Relaxed point defects in BaNdSrAlSe5 (Fmmm)

Each is one defect in a periodic cell, named by the atoms that it adds and removes. Nearby atoms may have rearranged, and its site needn't be the most stable one. Unless it was free, the lattice is the bulk crystal's, which may come from another functional.

One Se vacancy (Al8Ba8Nd8Se39Sr8), relaxed in r2SCAN:
71
Lattice="0 -11.8478 0 0 -11.8478 14.114 -11.7443 5.9239 -7.057" pbc="T T T"
Se -11.547 -4.212 -5.166
Se -9.922 -0.242 -5.133
Al -11.688 -0.058 -3.568
Ba -8.808 -8.886 -3.458
Al -11.728 -5.919 -3.542
Ba -8.808 -2.962 -3.299
Se -11.698 -10.169 -1.964
Se -5.918 -7.602 -1.964
Se -9.914 -5.946 -2.03
Se -7.702 0.022 -2.03
Se -4.09 -0.024 -2.036
Se -5.859 -4.179 -1.929
Nd -9.831 -11.836 0
Sr -5.877 -9.981 0
Se -8.808 -8.886 0
Se -2.994 -8.891 0
Sr -11.74 -7.791 0
Sr -0.212 -7.791 0
Nd -7.785 -5.936 0
Nd -3.958 -5.887 0
Se -8.808 -2.962 0
Se -2.913 -2.992 0
Sr -5.831 -1.827 0
Nd -1.804 -0.039 0
Se -5.859 -4.179 1.929
Se -4.09 -11.872 2.036
Se -7.702 -11.826 2.03
Se -11.698 -10.169 1.964
Se -5.918 -7.602 1.964
Se -9.914 -5.946 2.03
Se -1.814 -5.923 2.047
Se -0.021 -1.82 2.023
Ba -8.808 -2.962 3.299
Ba -2.925 -14.788 3.524
Al -5.889 -11.853 3.542
Ba -8.808 -8.886 3.458
Ba -2.947 -8.908 3.533
Al -11.728 -5.919 3.542
Al -11.688 -11.905 3.568
Al -5.928 -5.866 3.568
Se -1.782 -11.824 5.021
Se -5.851 -10.028 5.034
Se -4.058 -5.924 5.01
Se -9.922 -12.09 5.133
Se -0.013 -7.668 5.128
Se -7.695 -5.682 5.133
Se -11.547 -16.059 5.166
Se -6.069 -13.56 5.166
Sr -5.66 -15.904 7.057
Se -2.878 -14.805 7.057
Nd -4.068 -11.808 7.057
Nd -7.6 -11.548 7.057
Sr -11.734 -10.056 7.057
Sr -0.041 -10.021 7.057
Se -8.808 -8.886 7.057
Se -2.959 -8.856 7.057
Sr -5.883 -7.716 7.057
Nd -10.016 -6.224 7.057
Nd -1.914 -5.961 7.057
Se -6.069 -13.56 8.948
Se -7.695 -17.53 8.981
Se -0.013 -7.668 8.986
Se -4.058 -17.772 9.104
Se -1.782 -11.824 9.093
Se -5.851 -10.028 9.08
Al -5.928 -17.714 10.546
Ba -2.925 -14.788 10.59
Al -5.889 -11.853 10.572
Ba -2.947 -8.908 10.581
Se -1.814 -17.771 12.067
Se -0.021 -13.668 12.091
